Relaxed surfaces of Rb4Te14Fe16GeAs (Cm)

Miller indices refer to the conventional cell with roughly a = 11.1 Å, b = 11.1 Å, c = 14.9 Å, beta = 100.7°. A slab's termination, or an adsorbate's site, needn't be the most stable one. Unless it was free, the lattice is the bulk crystal's, which may come from another functional.

A (001) slab (1 As, 16 Fe, 1 Ge, 4 Rb and 14 Te atoms, net moment 1 μB), relaxed in RPBE with the first 12 atoms held:
36
Lattice="8.0907 0 0 -0.0155 8.0907 0 0 0 27.409" pbc="T T F"
Te 8.072 4.063 11.182
Te 4.048 8.08 11.182
Te 4.028 4.036 11.524
Te 0.017 0.018 11.566
Rb 2.057 2.06 13.793
Rb 6.028 2.058 13.774
Rb 2.046 6.032 13.774
Rb 6.02 6.031 13.771
Te 8.071 8.086 15.937
As 4.035 4.043 16.024
Te 8.078 4.042 16.211
Te 4.027 8.086 16.211
Te 2.017 2.021 7.906
Te 6.072 2.022 7.902
Te 2.01 6.075 7.902
Ge 6.064 6.076 8.223
Fe 1.874 0.001 9.601
Fe -0.003 1.874 9.601
Fe 4.046 2.167 9.585
Fe 2.159 4.051 9.585
Fe 5.899 4.072 9.58
Fe 4.061 5.906 9.58
Fe 8.061 6.248 9.596
Fe 6.233 8.073 9.596
Fe 4.036 2.234 17.736
Fe 2.227 4.041 17.736
Fe 5.842 4.043 17.738
Fe 4.032 5.849 17.738
Fe 8.084 1.899 17.862
Fe 8.074 6.184 17.864
Fe 1.884 8.088 17.862
Fe 6.168 8.086 17.864
Te 2.045 2.049 19.493
Te 6.03 2.049 19.491
Te 2.037 6.034 19.491
Te 6.023 6.035 19.495

A (001) slab (1 As, 16 Fe, 1 Ge, 4 Rb and 14 Te atoms, net moment 1 μB), relaxed in RPBE with the first 16 atoms held:
36
Lattice="8.0907 0 0 -0.0155 8.0907 0 0 0 27.409" pbc="T T F"
Te 2.017 2.021 6.656
Te 6.072 2.022 6.652
Te 2.01 6.075 6.652
Ge 6.064 6.076 6.973
Fe 4.046 2.167 8.335
Fe 2.159 4.051 8.335
Fe 5.899 4.072 8.33
Fe 4.061 5.906 8.33
Fe 8.061 6.248 8.346
Fe 6.233 8.073 8.346
Fe 1.874 0.001 8.351
Fe -0.003 1.874 8.351
Te 8.072 4.063 9.932
Te 4.048 8.08 9.932
Te 0.017 0.018 10.316
Te 4.028 4.036 10.274
Rb 6.034 2.06 12.644
Rb 2.048 6.038 12.644
Rb 6.024 6.036 12.638
Rb 2.058 2.062 12.667
Te 0 0 14.91
As 4.042 4.05 15.011
Te 4.049 0.001 15.196
Te -0.007 4.049 15.196
Fe 4.042 2.24 16.72
Fe 2.233 4.047 16.72
Fe 5.848 4.05 16.724
Fe 4.039 5.856 16.724
Fe 1.904 0.004 16.841
Fe 6.19 -0.001 16.843
Fe 0 1.904 16.841
Fe -0.012 6.19 16.843
Te 2.049 2.053 18.476
Te 6.038 2.052 18.472
Te 2.041 6.042 18.472
Te 6.031 6.042 18.48

A (001) slab with CO2H added as an adsorbate (1 As, 1 C, 16 Fe, 1 Ge, 1 H, 2 O, 4 Rb and 14 Te atoms, net moment 1 μB), relaxed in RPBE with the first 20 atoms held:
40
Lattice="8.0907 0 0 -0.0155 8.0907 0 0 0 27.409" pbc="T T F"
Te 2.045 2.049 6.666
Te 6.03 2.049 6.668
Te 2.037 6.034 6.668
Te 6.023 6.035 6.664
Fe 8.084 1.899 8.297
Fe 8.074 6.184 8.295
Fe 1.884 8.088 8.297
Fe 6.168 8.086 8.295
Fe 4.036 2.234 8.423
Fe 2.227 4.041 8.423
Fe 5.842 4.043 8.421
Fe 4.032 5.849 8.421
Te 8.078 4.042 9.948
Te 4.027 8.086 9.948
As 4.035 4.043 10.135
Te 8.071 8.086 10.222
Rb 2.057 2.06 12.366
Rb 6.028 2.058 12.385
Rb 2.046 6.032 12.385
Rb 6.02 6.031 12.388
Te 0.004 0.003 14.775
Te 4.034 4.041 14.798
Te 4.043 0.005 15.145
Te -0.002 4.042 15.146
Fe 8.08 1.859 16.736
Fe 4.049 2.177 16.747
Fe 2.17 4.053 16.747
Fe 5.928 4.065 16.746
Fe 4.056 5.935 16.745
Fe 8.062 6.21 16.743
Fe 1.845 8.082 16.735
Fe 6.195 8.072 16.742
Ge 6.058 6.067 18.162
Te 2.016 2.019 18.422
Te 6.067 2.025 18.423
Te 2.017 6.07 18.423
C 5.973 5.998 20.205
O 5.221 5.291 20.845
O 6.872 6.856 20.782
H 6.76 6.761 21.754

A (001) slab with CO2H added as an adsorbate (1 As, 1 C, 16 Fe, 1 Ge, 1 H, 2 O, 4 Rb and 14 Te atoms, net moment 1 μB), relaxed in RPBE with the first 20 atoms held:
40
Lattice="8.0907 0 0 -0.0155 8.0907 0 0 0 27.409" pbc="T T F"
Te 2.045 2.049 6.666
Te 6.03 2.049 6.668
Te 2.037 6.034 6.668
Te 6.023 6.035 6.664
Fe 8.084 1.899 8.297
Fe 8.074 6.184 8.295
Fe 1.884 8.088 8.297
Fe 6.168 8.086 8.295
Fe 4.036 2.234 8.423
Fe 2.227 4.041 8.423
Fe 5.842 4.043 8.421
Fe 4.032 5.849 8.421
Te 8.078 4.042 9.948
Te 4.027 8.086 9.948
As 4.035 4.043 10.135
Te 8.071 8.086 10.222
Rb 2.057 2.06 12.366
Rb 6.028 2.058 12.385
Rb 2.046 6.032 12.385
Rb 6.02 6.031 12.388
Te 0.012 0.008 14.764
Te 4.03 4.034 14.797
Te 4.042 0.002 15.119
Te 8.08 4.047 15.162
Fe 8.074 1.849 16.733
Fe 4.047 2.159 16.738
Fe 2.176 4.057 16.748
Fe 4.045 5.945 16.723
Fe 8.076 6.232 16.736
Fe 1.859 8.083 16.724
Fe 6.187 8.074 16.707
Fe 5.909 4.043 16.752
Ge 6.059 6.07 18.113
Te 2.013 2.019 18.415
Te 6.061 1.993 18.417
Te 2.026 6.078 18.419
O 5.821 6.339 19.991
O 7.338 4.737 20.608
C 6.52 5.607 20.863
H 6.254 5.898 21.903

A (001) slab (1 As, 16 Fe, 1 Ge, 4 Rb and 14 Te atoms, net moment 0.9 μB), relaxed in RPBE with the first 20 atoms held:
36
Lattice="8.0907 0 0 -0.0155 8.0907 0 0 0 27.409" pbc="T T F"
Te 2.045 2.049 6.666
Te 6.03 2.049 6.668
Te 2.037 6.034 6.668
Te 6.023 6.035 6.664
Fe 8.084 1.899 8.297
Fe 8.074 6.184 8.295
Fe 1.884 8.088 8.297
Fe 6.168 8.086 8.295
Fe 4.036 2.234 8.423
Fe 2.227 4.041 8.423
Fe 5.842 4.043 8.421
Fe 4.032 5.849 8.421
Te 8.078 4.042 9.948
Te 4.027 8.086 9.948
As 4.035 4.043 10.135
Te 8.071 8.086 10.222
Rb 2.057 2.06 12.366
Rb 6.028 2.058 12.385
Rb 2.046 6.032 12.385
Rb 6.02 6.031 12.388
Te 0.023 0.024 14.753
Te 4.017 4.025 14.784
Te 8.068 4.062 15.142
Te 4.043 8.079 15.14
Fe 1.874 0.001 16.719
Fe 8.086 1.874 16.719
Fe 4.042 2.165 16.73
Fe 2.156 4.049 16.73
Fe 5.888 4.066 16.728
Fe 4.049 5.9 16.727
Fe 8.061 6.252 16.715
Fe 6.232 8.078 16.714
Ge 6.056 6.075 18.071
Te 2.015 2.022 18.415
Te 6.068 2.023 18.414
Te 2.006 6.073 18.414
